Relaxed crystal structures

LiMgPdCu (F-43m), relaxed in r2SCAN:
{"group": "F-43m", "cell": {"a": 6.107}, "sites": [["Li", "4a", 0, 0, 0], ["Mg", "4b", 0.5, 0.5, 0.5], ["Cu", "4c", 0.25, 0.25, 0.25], ["Pd", "4d", 0.75, 0.75, 0.75]]}

LiMgPtCu (F-43m), relaxed in r2SCAN:
{"group": "F-43m", "cell": {"a": 6.073}, "sites": [["Li", "4a", 0, 0, 0], ["Mg", "4b", 0.5, 0.5, 0.5], ["Cu", "4c", 0.25, 0.25, 0.25], ["Pt", "4d", 0.75, 0.75, 0.75]]}

IrCuBe2 (Fm-3m), relaxed in PBEsol:
{"group": "Fm-3m", "cell": {"a": 5.448}, "sites": [["Be", "8c", 0.25, 0.25, 0.25], ["Cu", "4a", 0, 0, 0], ["Ir", "4b", 0.5, 0.5, 0.5]]}

YCuPb (P63mc), relaxed in PBEsol:
{"group": "P6_3mc", "cell": {"a": 4.548, "c": 7.272}, "sites": [["Y", "2a", 0, 0, 0], ["Cu", "2b", "1/3", "2/3", 0.8251], ["Pb", "2b", "1/3", "2/3", 0.2303]]}

ScCuSn (P63mc), relaxed in PBEsol:
{"group": "P6_3mc", "cell": {"a": 4.353, "c": 6.772}, "sites": [["Sc", "2a", 0, 0, 0], ["Cu", "2b", "1/3", "2/3", 0.8296], ["Sn", "2b", "1/3", "2/3", 0.2314]]}

LiYCu2P2 (P-3m1), relaxed in PBEsol:
{"group": "P-3m1", "cell": {"a": 3.937, "c": 6.469}, "sites": [["Y", "1a", 0, 0, 0], ["Li", "1b", 0, 0, 0.5], ["Cu", "2d", "1/3", "2/3", 0.6648], ["P", "2d", "1/3", "2/3", 0.2638]]}

LuYCu2Sn2 (P3m1), relaxed in r2SCAN:
{"group": "P3m1", "cell": {"a": 4.483, "c": 7.223}, "sites": [["Y", "1a", 0, 0, 0], ["Lu", "1a", 0, 0, 0.4994], ["Cu", "1b", "1/3", "2/3", 0.8203], ["Cu", "1c", "2/3", "1/3", 0.3333], ["Sn", "1b", "1/3", "2/3", 0.2348], ["Sn", "1c", "2/3", "1/3", 0.7257]]}
